Relaxed structures: amorphous Si56H37C7 at 2.215 g/cm³

A learned potential made each cell by melting and quenching, and DFT then relaxed it at 0 K.

A cell of the glass, at a fixed density (C9H50Si75), relaxed in r2SCAN+rVV10:
134
Lattice="11.93 0 0 0 11.93 0 0 0 11.93" pbc="T T T"
Si 8.66 6.478 0.031
H 7.074 0.632 0.098
H 3.576 6.828 0.067
H 7.372 7.191 0.207
H 5.595 8.367 0.238
H 6.646 2.313 0.251
Si 0.542 7.01 0.421
H 10.324 9.263 0.436
C 5.001 0.92 0.485
H 4.244 1.699 0.489
H 5.276 3.701 0.548
H 2.13 4.678 0.516
H 8.242 9.638 0.492
H 8.702 11.335 0.618
Si 11.725 0.637 0.722
Si 2.855 10.095 0.726
Si 1.933 3.255 0.924
H 10.46 11.841 1.002
H 6.541 5.045 1.131
Si 11.602 2.856 1.26
H 6.792 10.012 1.433
Si 3.81 6.775 1.534
Si 10.953 8.409 1.462
H 8.833 2.458 1.655
C 5.299 0.519 1.9
Si 1.434 11.473 1.914
H 6.249 11.919 1.935
H 8.57 4.179 2.021
H 7.22 3.021 2.135
Si 5.807 5.755 2.194
Si 9.388 6.884 2.205
C 8.289 3.161 2.287
Si 1.666 6.322 2.345
H 4.537 11.792 2.316
Si 4.046 8.908 2.351
H 8.262 0.536 2.504
H 9.056 9.617 2.515
H 5.391 1.391 2.552
Si 6.265 9.363 2.635
Si 3.12 2.975 2.885
Si 0.098 9.879 2.93
Si 7.254 7.335 3.076
H 8.524 2.981 3.337
Si 11.255 3.561 3.422
Si 2.568 0.785 3.557
Si 1.432 4.345 3.62
Si 9.828 10.135 3.687
H 6.392 1.964 3.846
Si 4.748 4.455 3.755
Si 1.175 8.069 3.849
Si 8.419 0.036 3.895
Si 10.455 5.637 3.859
Si 6.422 10.845 4.375
Si 3.345 8.349 4.487
Si 4.287 11.724 4.833
Si 5.999 2.927 4.903
Si 3.778 6.144 5.129
Si 1.135 1.007 5.348
Si 11.177 2.265 5.348
Si 7.856 7.145 5.273
Si 11.732 7.085 5.372
Si 9.717 8.55 5.38
Si 9.08 1.459 5.528
Si 8.922 5.17 5.486
Si 1.582 5.514 5.588
Si 3.389 9.969 6.099
Si 4.657 1.6 6.191
Si 7.834 3.29 6.169
Si 5.861 9.66 6.258
Si 1.281 11.109 6.745
Si 2.538 2.147 6.857
H 7.15 0.028 7.046
Si 6.472 7.575 7.002
H 5.547 4.529 7.055
Si 4.898 5.865 7.131
Si 9.467 9.916 7.223
Si 8.601 0.15 7.327
Si 11.414 3.389 7.431
H 6.015 10.552 7.442
Si 1.662 4.182 7.453
Si 9.855 5.087 7.622
Si 0.443 7.832 7.592
Si 11.652 9.95 7.949
Si 5.248 1.195 8.348
Si 3.861 9.403 8.303
Si 2.032 0.5 8.446
Si 7.835 8.776 8.403
H 6.915 4.645 8.487
Si 8.172 3.873 8.627
H 5.125 8.674 8.579
Si 3.226 5.867 8.746
H 6.658 1.28 8.798
Si 10.969 6.618 8.936
H 4.578 2.366 8.958
Si 2.254 7.948 9.04
Si 8.785 1.621 9.125
H 7.122 9.727 9.284
Si 3.942 11.474 9.284
Si 10.976 2.203 9.409
H 9.303 10.933 9.413
H 5.02 4.325 9.483
H 8.159 7.572 9.463
Si 1.954 4.374 9.838
H 6.304 6.788 9.759
H 6.098 3.128 10.149
H 4.6 6.611 10.166
Si 0.102 10.283 10.228
Si 0.467 0.665 10.332
Si 9.548 7.821 10.265
C 5.601 4.063 10.37
H 8.379 1.098 10.45
H 3.463 1.7 10.486
H 6.374 4.811 10.476
C 5.578 6.935 10.56
Si 9.749 10.129 10.586
H 6.258 1.431 10.707
Si 0.1 5.504 10.657
H 6.302 8.962 10.689
Si 2.125 2.233 10.77
H 4.56 8.809 10.823
Si 8.569 4.409 10.969
C 5.509 8.335 11.08
Si 10.716 3.721 11.222
Si 1.599 8.739 11.186
H 7.568 10.813 11.285
H 3.981 3.228 11.428
H 5.803 6.243 11.358
H 5.712 10.58 11.537
Si 4.445 11.324 11.518
C 4.737 3.985 11.578
C 6.302 1.36 11.789
H 4.217 4.922 11.762
C 8.46 10.535 11.849
H 7.764 3.571 11.874

A cell of the glass, at a fixed density (C10H50Si76), relaxed in r2SCAN+rVV10:
136
Lattice="12 0 0 0 12 0 0 0 12" pbc="T T T"
Si 11.545 8.889 0.018
H 6.182 2.018 0.142
Si 9.232 2.42 0.061
Si 11.418 6.583 0.057
H 6.292 10.583 0.175
H 8.284 1.298 0.264
Si 1.858 8.764 0.412
Si 3.152 3.178 0.479
C 6.8 9.74 0.644
Si 8 6.614 0.689
H 11.664 11.156 0.71
Si 4.897 1.651 0.777
Si 11.463 2.247 0.972
Si 3.136 10.571 1.046
Si 6.18 5.262 1.072
Si 8.21 4.083 1.24
H 6.076 9.145 1.188
Si 2.93 5.36 1.325
H 7.557 10.112 1.322
Si 10.133 5.425 1.536
H 4.884 7.915 1.489
Si 0.82 6.182 1.896
H 4.197 9.969 1.901
Si 10.277 9.187 2.006
H 9.312 10.305 1.963
H 9.414 0.176 2.217
Si 1.627 2.374 2.159
Si 4.583 6.732 2.331
H 6.737 11.693 2.366
Si 2.191 0.137 2.571
Si 9.091 7.277 2.556
Si 5.714 0.696 2.741
Si 1.517 8.243 2.656
Si 10.564 0.941 2.774
H 5.706 9.474 3.209
Si 2.826 4.08 3.345
Si 11.495 5.14 3.432
H 7.402 9.874 3.385
Si 8.506 3.633 3.459
H 5.804 6.74 3.497
Si 11.835 9.475 3.647
H 6.852 8.264 3.78
C 6.584 9.319 3.84
Si 0.279 11.737 3.769
Si 6.646 2.365 3.991
Si 3.955 11.885 4.034
Si 3.224 7.703 4.054
Si 0.322 3.12 4.187
Si 8.304 5.81 4.22
H 3.991 10.405 4.196
H 9.902 11.002 4.239
Si 4.926 3.855 4.299
Si 10.135 2.356 4.484
H 8.327 11.647 4.622
Si 2.146 5.802 4.826
Si 6.046 5.849 4.77
H 8.695 9.938 4.9
C 9.094 10.946 4.965
C 6.317 9.771 5.258
Si 11.924 6.375 5.354
H 6.532 10.837 5.375
H 5.25 9.681 5.475
Si 11.363 8.604 5.743
Si 1.024 0.223 5.966
Si 3.305 0.808 6.061
Si 7.159 1.666 6.137
Si 2.838 8.789 6.081
H 10.269 0.126 6.305
Si 4.02 3.044 6.281
Si 9.092 5.835 6.348
C 9.59 11.276 6.346
H 6.816 0.257 6.436
Si 0.623 3.551 6.459
Si 9.208 2.546 6.613
Si 7.044 8.866 6.721
Si 1.023 10.046 6.741
Si 2.589 4.747 6.821
Si 9.281 8.098 6.785
H 10.139 10.464 6.825
Si 5.837 6.852 6.853
H 4.032 9.209 6.864
H 8.779 11.543 7.022
Si 11.057 5.042 7.104
Si 5.994 3.146 7.421
Si 7.25 5.095 7.481
H 5.133 11.998 7.498
C 4.048 0.014 7.592
Si 0.252 1.646 7.62
Si 1.968 7.242 7.575
H 3.704 10.993 7.76
Si 3.937 6.233 8.013
H 7.276 10.9 8.015
C 6.786 9.946 8.197
H 5.731 10.141 8.392
H 3.789 0.617 8.467
Si 10.117 1.583 8.525
Si 0.018 6.54 8.58
H 7.589 0.749 8.862
H 5.992 2.857 8.858
Si 10.221 8.008 8.922
H 7.228 9.497 9.083
Si 1.406 10.209 9.083
H 5.849 0.916 9.156
Si 1.406 2.209 9.518
H 2.364 9.128 9.457
C 6.805 0.723 9.62
Si 8.164 4.982 9.616
H 5.405 7.96 9.569
H 4.426 2.276 9.788
Si 11.298 9.777 9.861
Si 9.804 3.333 10.006
Si 3.353 3.236 10.137
Si 4.191 5.418 10.081
H 7.442 7.798 10.07
H 6.772 11.751 10.086
Si 10.254 11.809 10.101
H 4.01 8.853 10.215
H 7.01 1.489 10.364
Si 8.684 7.056 10.435
C 5.044 8.569 10.398
H 8.281 10.366 10.402
H 4.785 11.349 10.447
Si 1.819 0.142 10.455
Si 0.784 5.623 10.543
H 5.644 9.465 10.472
H 6.009 3.193 10.801
Si 6.222 4.648 10.847
Si 0 3.485 10.885
C 8.825 11.058 11.044
H 5.127 8.005 11.327
Si 2.688 6.655 11.4
H 8.129 11.741 11.51
Si 3.912 11.98 11.455
Si 11.876 0.303 11.745
H 9.289 10.471 11.839
H 7.269 9.134 11.874

A cell of the glass, at a fixed density (C9H50Si76), relaxed in r2SCAN+rVV10:
135
Lattice="11.9791 0 0 0 11.9791 0 0 0 11.9791" pbc="T T T"
H 5.086 10.582 0.21
Si 11.971 9.834 0.359
Si 0.807 4.393 0.51
Si 4.235 4.992 0.512
Si 6.237 6.171 0.608
Si 9.86 1.544 0.666
Si 10.527 3.89 0.781
Si 10.277 6.287 0.78
Si 1.345 8.073 0.773
Si 6.676 8.419 0.866
H 4.237 7.558 0.951
Si 9.843 9.788 1.214
Si 8.682 7.625 1.578
Si 4.593 10.466 1.614
Si 6.787 1.668 1.743
Si 1.525 1.096 1.751
Si 3.388 8.456 1.766
Si 0.213 11.261 2.17
Si 11.795 7.274 2.341
Si 10.025 0.204 2.584
Si 3.511 0.255 2.552
Si 3.722 4.161 2.576
Si 6.553 9.884 2.691
Si 4.768 2.124 2.767
Si 1.43 4.264 2.785
Si 6.77 5.569 2.759
Si 7.628 3.433 3.014
Si 7.754 11.884 2.985
Si 9.898 3.898 3.068
Si 10.132 8.702 3.258
Si 1.202 2.184 3.734
H 1.236 8.834 3.827
Si 4.793 5.674 3.942
Si 1.218 6.289 3.91
Si 8.137 7.142 3.857
Si 3.303 7.427 3.874
Si 10.866 1.959 3.95
Si 1.171 10.306 4.102
Si 9.812 5.729 4.535
Si 6.115 2.573 4.61
Si 3.331 11.103 4.561
Si 6.624 8.748 4.74
Si 9.799 10.429 4.781
H 5.443 11.672 4.821
Si 6.8 0.441 5.052
Si 4.33 9.036 5.176
Si 9.198 1.796 5.505
H 3.204 0.017 5.724
H 2.875 3.23 5.679
Si 11.718 6.412 5.68
H 1.319 4.002 5.824
Si 5.383 4.425 5.787
Si 11.77 10.344 5.939
Si 9.227 4.066 6.033
H 0.437 1.853 6.148
Si 8.221 9.612 6.193
H 2.031 1.17 6.289
C 2.014 3.335 6.337
H 2.043 7.596 6.519
H 3.245 6.308 6.621
H 4.186 8.797 6.632
C 1.395 1.974 6.664
H 4.298 4.275 6.758
Si 6.48 6.933 6.813
H 11.978 11.536 6.793
H 4.862 0.275 6.892
H 2.218 9.96 6.858
Si 11.583 8.32 7.043
Si 7.29 4.649 7.103
Si 7.419 11.566 7.08
H 2.337 3.858 7.244
Si 11.149 4.713 7.171
C 2.494 6.862 7.182
H 3.815 2.305 7.269
H 10.185 8.222 7.545
H 1.738 6.174 7.566
H 5.21 6.812 7.591
Si 8.771 1.358 7.719
H 3.631 10.578 7.727
Si 4.849 1.425 7.806
C 2.562 10.403 7.79
H 2.053 11.351 7.945
H 2.953 7.389 8.014
H 10.105 11.063 7.951
C 1.12 1.791 8.139
Si 6.837 2.601 8.2
H 0.587 0.848 8.306
H 0.442 8.117 8.261
Si 7.687 8.568 8.255
H 3.7 5.571 8.426
H 2.34 9.717 8.604
H 2.032 1.755 8.738
Si 11.972 3.185 8.657
H 5.218 4.768 8.769
Si 7.794 6.233 8.839
H 3.349 3.117 8.87
Si 10.05 5.692 8.926
Si 6.414 10.514 8.863
H 4.4 0.938 9.136
H 4.968 10.468 9.108
C 4.25 5.041 9.191
H 4.077 8.483 9.23
H 0.687 10.712 9.313
Si 9.736 10.879 9.379
Si 10.04 2.226 9.455
C 3.493 3.827 9.678
H 0.551 4.018 9.761
Si 9.341 8.693 9.946
H 2.498 4.122 10.018
H 4.445 5.746 9.998
H 1.948 6.32 10.008
H 2.423 11.846 10.047
H 5.362 7.603 10.072
C 4.444 8.175 10.207
Si 6.663 3.139 10.43
Si 11.748 11.022 10.419
Si 7.75 11.529 10.456
Si 9.546 4.177 10.623
Si 10.832 7.048 10.611
H 2.927 10.244 10.631
H 2.331 1.977 10.742
H 3.696 7.567 10.711
H 4.659 9.056 10.807
C 2.972 11.315 10.818
H 4.006 11.65 10.817
Si 7.505 5.232 10.913
Si 11.403 1.2 10.991
Si 4.475 3.154 11.121
Si 1.031 6.394 11.172
Si 7.729 1.526 11.653
Si 1.298 2.254 11.743
Si 8.135 9.637 11.654
H 4.164 1.866 11.791
H 2.534 11.528 11.793
H 3.152 5.841 11.916

A cell of the glass, at a fixed density (C10H50Si76), relaxed in r2SCAN+rVV10:
136
Lattice="12 0 0 0 12 0 0 0 12" pbc="T T T"
Si 9.016 2.581 0.178
Si 4.957 1.183 0.293
Si 10.65 8.086 0.288
Si 11.272 2.611 0.403
Si 8.993 4.873 0.643
Si 6.43 7.85 0.826
Si 5.902 11.082 0.897
Si 0.974 1.152 0.961
Si 6.854 5.566 1.004
Si 8.348 11.102 0.964
Si 8.592 8.65 1.288
Si 2.688 10.255 1.294
Si 0.309 11.026 1.352
H 3.035 2.656 1.468
H 10.021 5.21 1.674
Si 8.011 1.361 1.827
Si 2.303 8.04 1.796
Si 1.272 4.903 1.876
Si 3.391 4.027 1.986
Si 5.873 2.241 2.072
Si 11.93 8.041 2.193
Si 5.223 9.213 2.263
Si 0.171 2.985 2.476
Si 10.303 11.533 2.492
Si 5.977 4.476 2.808
Si 3.328 11.519 3.124
H 7.645 10.52 3.224
Si 1.85 1.328 3.426
Si 0.046 6.08 3.374
Si 5.317 0.561 3.545
Si 8.818 8.072 3.587
Si 10.754 9.541 3.562
Si 9.138 1.819 3.788
Si 3.229 7.665 3.83
Si 7.885 3.966 4.042
Si 6.491 8.252 4.011
Si 3.122 3.211 4.15
Si 5.173 6.311 4.111
Si 6.949 11.212 4.359
Si 11.174 2.572 4.481
Si 2.731 9.843 4.608
Si 8.889 5.948 4.681
Si 10.91 4.877 4.983
Si 1.493 6.707 5.027
Si 0.421 10.301 5.055
Si 4.894 2.083 5.173
Si 0.545 0.773 5.269
H 9.839 11.173 5.325
Si 8.731 0.163 5.372
Si 2.427 4.71 5.782
Si 6.129 9.635 5.788
Si 6.863 3.085 5.899
Si 4.54 5.653 6.21
H 11.461 5.288 6.305
Si 0.398 8.35 6.339
C 8.377 6.517 6.391
H 7.342 6.865 6.438
H 7.527 1.975 6.618
H 9.628 2.665 6.636
Si 3.967 9.618 6.556
H 9.039 7.348 6.656
H 11.037 7.871 6.692
H 8.485 0.4 6.806
H 7.195 9.455 6.774
H 10.521 1.167 7.041
Si 1.707 1.861 7.015
Si 3.936 1.317 7.083
H 8.52 5.721 7.123
H 9.379 9.872 7.087
C 1.644 3.72 7.182
C 10.297 2.184 7.35
H 0.639 4.128 7.319
H 1.77 11.293 7.338
H 11.218 2.747 7.435
Si 5.948 4.374 7.495
Si 4.187 7.54 7.494
H 10.799 10.869 7.453
H 1.365 6.349 7.583
H 1.164 8.538 7.584
Si 3.181 11.325 7.842
C 9.996 10.276 7.889
H 10.021 4.592 7.957
H 8.147 8.062 8.098
H 6.934 11.647 8.096
H 1.211 1.345 8.308
H 9.801 2.152 8.308
H 11.25 6.768 8.38
H 10.435 9.459 8.458
H 7.483 9.621 8.488
H 9.393 10.902 8.549
Si 4.623 2.871 8.612
Si 2.461 6.482 8.586
Si 2.686 4.16 8.7
H 0.559 10.064 8.672
H 5.667 10.562 8.736
H 11.539 4.333 8.829
C 7.574 8.607 8.843
H 11.38 0.392 8.867
C 10.55 4.795 8.89
Si 5.926 7.701 9.005
C 6.3 11.421 8.956
H 8.368 3.183 9.139
H 5.662 0.276 9.159
C 10.673 6.279 9.169
H 9.693 6.759 9.182
Si 6.725 5.571 9.277
H 8.194 5.613 9.408
H 8.545 0.818 9.545
H 11.622 2.003 9.596
H 10.015 4.28 9.691
C 11.471 0.943 9.798
H 6.912 11.209 9.832
H 9.351 8.892 10.016
Si 1.146 9.874 10.014
Si 8.07 2.104 10.104
Si 2.867 11.441 10.117
C 8.307 8.612 10.157
Si 1.57 7.616 10.338
H 0.328 0.567 10.35
H 10.578 0.796 10.395
Si 5.845 2.343 10.525
H 8.287 7.637 10.653
H 10.311 10.811 10.74
Si 2.16 3.55 10.803
Si 11.563 6.557 10.799
H 7.864 9.341 10.839
Si 5.011 8.168 11.044
Si 5.905 4.569 11.16
H 9.396 5.507 11.362
Si 2.752 1.384 11.499
Si 11.392 10.118 11.458
Si 4.266 10.273 11.477
H 8.725 11.459 11.569
Si 0.332 4.575 11.783
Si 3.76 4.88 11.822
Si 3.156 7.075 11.883

A cell of the glass, at a fixed density (C9H50Si75), relaxed in r2SCAN+rVV10:
134
Lattice="11.93 0 0 0 11.93 0 0 0 11.93" pbc="T T T"
C 5.282 1.546 0.121
Si 0.917 7.781 0.122
H 5.324 11.328 0.072
Si 2.181 9.756 0.181
Si 11.024 4.275 0.423
H 5.419 4.548 0.615
Si 7.884 10.192 0.563
Si 1.569 1.334 0.67
C 5.213 0.207 0.798
H 4.92 2.338 0.763
Si 9.607 6.063 0.767
Si 2.192 6.022 0.923
Si 4.282 7.012 0.947
H 2.987 1.439 1.012
Si 10.779 7.975 1.204
Si 0.711 11.204 1.228
H 4.256 0.051 1.303
H 3.56 3.542 1.287
H 8.25 11.437 1.321
Si 4.096 9.255 1.371
H 6.007 0.095 1.54
H 0.884 2.348 1.506
Si 9.956 2.417 1.466
H 6.787 2.617 1.802
Si 6.411 9.113 1.918
Si 7.943 5.531 2.268
Si 7.992 3.241 2.374
C 3.569 3.66 2.369
Si 6.062 6.872 2.402
H 4.119 4.579 2.592
H 2.532 3.813 2.666
H 3.607 1.567 2.783
H 5.199 2.316 2.817
H 0.698 2.932 2.914
Si 1.344 6.369 3.031
H 7.246 0.689 3.059
C 4.15 2.465 3.064
H 5.039 0.218 3.273
Si 9.746 8.398 3.28
Si 10.297 1.027 3.366
Si 0.035 11.406 3.412
Si 3.453 9.173 3.529
H 5.82 4.391 3.671
Si 7.817 9.653 3.694
H 8.092 2.875 3.808
Si 8.287 11.901 3.834
Si 1.364 8.457 3.942
Si 11.37 5.529 4.024
Si 9.187 6.247 4.028
H 4.081 2.556 4.144
H 2.024 1.577 4.166
Si 0.375 3.503 4.239
C 5.09 0.005 4.333
Si 4.76 7.349 4.286
Si 11.349 9.497 4.482
H 5.895 11.212 4.47
C 5.98 4.127 4.713
Si 2.959 5.91 4.677
Si 1.662 0.286 4.798
H 6.271 3.084 4.778
H 5.297 0.921 4.88
Si 3.584 11.012 4.855
H 6.77 4.754 5.125
Si 10.884 2.132 5.323
H 5.06 4.279 5.265
Si 2.19 3.938 5.616
H 6.994 1.778 5.801
H 3.118 2.808 5.849
Si 7.543 8.93 5.907
Si 7.542 0.426 5.996
Si 1.854 7.451 5.964
Si 8.301 6.752 6.095
Si 11.882 6.245 6.17
H 8.212 3.6 6.281
Si 5.387 8.309 6.322
H 6.444 11.497 6.52
H 4.153 5.33 6.575
Si 0.598 1.124 6.671
Si 11.03 9.445 6.771
H 4.644 2.203 6.931
Si 9.386 2.912 6.856
H 6.084 3.226 6.944
Si 3.965 10.043 6.871
Si 10.175 7.312 7.226
Si 0.897 4.595 7.441
Si 4.894 6.31 7.416
Si 8.978 10.089 7.446
C 5.476 2.555 7.546
H 6.088 1.686 7.786
Si 8.903 0.733 7.87
Si 7.064 5.874 7.861
Si 2.538 8.56 7.858
H 2.839 3.167 8.041
H 3.165 0.87 8.237
Si 11.149 0.47 8.321
Si 2.122 1.927 8.348
H 7.516 4.523 8.279
Si 10.774 3.976 8.365
Si 0.47 9.152 8.599
H 4.418 4.099 8.662
C 5.062 3.229 8.817
Si 4.357 11.033 8.849
H 5.142 0.348 9.02
Si 10.259 6.104 9.193
Si 3.635 6.946 9.211
H 5.955 3.577 9.327
Si 1.696 5.657 9.365
H 4.538 2.552 9.495
Si 8.641 9.069 9.522
Si 7.006 7.315 9.729
Si 5.368 9.227 9.83
Si 0.321 11.08 9.778
Si 7.858 0.836 9.943
H 6.933 1.982 9.906
Si 11.053 2.259 9.855
Si 0.16 7.277 9.899
Si 2.57 11.13 10.276
Si 7.14 10.623 10.381
Si 1.322 2.307 10.546
H 8.127 4.445 10.635
Si 8.566 5.879 10.685
Si 5.184 6.366 10.894
H 3.106 0.337 11.07
H 4.692 1.562 11.134
H 10.367 3.863 11.064
H 6.169 4.033 11.052
H 4.405 4.012 11.203
H 4.755 9.168 11.203
Si 9.662 1.224 11.391
Si 1.283 4.489 11.371
C 5.313 4.564 11.458
Si 9.747 9.267 11.573
Si 10.909 11.211 11.631
H 6.308 1.801 11.791

A cell of the glass, at a fixed density (C10H50Si76), relaxed in r2SCAN+rVV10:
136
Lattice="12 0 0 0 12 0 0 0 12" pbc="T T T"
Si 9.151 7.488 0.045
C 5.325 8.872 0.03
Si 9.603 5.267 0.108
Si 11.827 4.765 0.232
H 6.222 6.162 0.188
H 6.327 8.486 0.212
H 6.241 2.042 0.346
H 7.641 10.387 0.522
Si 1.51 6.281 0.826
Si 4.965 1.478 0.869
H 4.768 8.852 0.962
Si 1.94 10.255 1.065
Si 3.403 3.084 1.215
H 5.791 4.76 1.188
C 5.818 5.846 1.151
Si 1.378 1.791 1.279
H 4.813 6.246 1.286
Si 0.664 8.339 1.314
Si 9.272 1.325 1.353
Si 10.767 11.547 1.391
H 3.331 10.073 1.532
H 5.645 11.275 1.699
H 7.454 3.614 1.829
Si 11.712 3.22 1.892
H 2.34 5.672 1.862
H 6.459 6.22 1.95
H 7.978 0.917 1.976
Si 8.817 4.191 1.978
C 5.233 0.181 2.145
H 7.156 8.62 2.089
Si 8.585 8.278 2.177
H 3.53 4.101 2.265
H 3.46 8.014 2.297
C 9.969 2.738 2.375
Si 0.885 11.847 2.407
H 11.99 6.109 2.61
H 4.27 11.949 2.605
H 5.916 0.538 2.914
H 5.135 8.067 2.872
Si 10.041 10.054 3.006
H 0.274 3.854 3.103
Si 8.848 6.185 3.186
C 4.088 8.097 3.188
H 6.097 9.826 3.165
H 7.368 11.044 3.33
H 6.132 3.954 3.406
H 1.533 4.81 3.416
H 4.117 10.24 3.428
H 3.047 2.438 3.454
Si 0.056 8.989 3.467
H 3.194 5.318 3.689
H 5.223 5.436 3.743
Si 11.03 6.076 3.731
H 3.918 7.21 3.787
H 1.879 6.494 3.857
C 6.777 10.298 3.861
C 2.17 5.455 4.004
C 3.793 9.36 3.98
H 4.503 3.842 4.094
C 5.423 4.422 4.084
Si 10.123 2.05 4.157
H 7.252 2.435 4.186
H 10.992 4.696 4.276
H 7.434 9.541 4.281
H 6.618 7.633 4.58
Si 2.035 9.681 4.583
Si 2.285 2.133 4.69
H 6.214 10.767 4.655
Si 9.676 11.699 4.699
H 4.673 0.034 4.83
H 5.157 1.75 4.753
Si 1.581 11.913 4.792
H 4.383 9.356 4.912
Si 0.168 2.919 4.993
H 2.07 5.193 5.05
H 5.825 4.457 5.097
Si 8.246 2.971 5.151
C 5.204 0.834 5.341
Si 8.425 5.3 5.273
H 4.141 6.176 5.285
Si 11.459 7.687 5.328
H 6.249 0.562 5.49
Si 7.228 7.155 5.856
Si 11.606 11.756 6.034
Si 9.282 8.486 6.12
Si 1.641 8.086 6.212
H 4.73 0.98 6.308
Si 3.568 6.823 6.471
Si 8.418 10.705 6.495
Si 0.15 4.532 6.616
Si 3.078 3.077 6.664
H 4.772 3.069 6.896
Si 10.077 5.582 6.858
Si 0.131 1.838 7.056
Si 2.403 11.458 7.138
Si 7.912 2.346 7.322
Si 2.295 5.143 7.41
Si 5.602 7.567 7.378
Si 6.359 9.781 7.488
Si 0.212 10.586 7.927
Si 2.219 1.553 8.062
Si 5.765 2.636 8.146
Si 4.453 10.901 8.059
Si 8.74 0.341 8.195
Si 8.972 4.12 8.335
Si 9.863 9.666 8.26
Si 9.894 7.269 8.415
Si 1.346 8.688 8.387
Si 11.065 3.208 8.604
H 4.06 4.784 8.583
Si 5.183 0.696 9.313
Si 7.745 9.429 9.322
Si 6.018 6.632 9.43
Si 5.263 4.458 9.47
Si 1.444 5.603 9.492
Si 11.918 7.312 9.545
Si 3.246 9.473 9.468
Si 10.492 1.183 9.584
Si 8.14 7.266 9.957
Si 0.156 11.644 9.965
Si 7.38 0.5 10.087
Si 2.419 2.48 10.164
Si 0.487 3.693 10.332
Si 8.445 4.098 10.557
Si 4.482 7.918 10.655
H 6.985 4.245 10.892
Si 2.226 11.018 10.917
Si 3.689 0.783 11.065
Si 8.872 1.918 11.129
Si 2.947 6.257 11.074
Si 3.74 4.105 11.153
Si 8.215 10.673 11.176
Si 10.57 10.582 11.277
Si 11.194 8.381 11.514
H 5.407 9.917 11.708
H 0.91 1.404 11.915
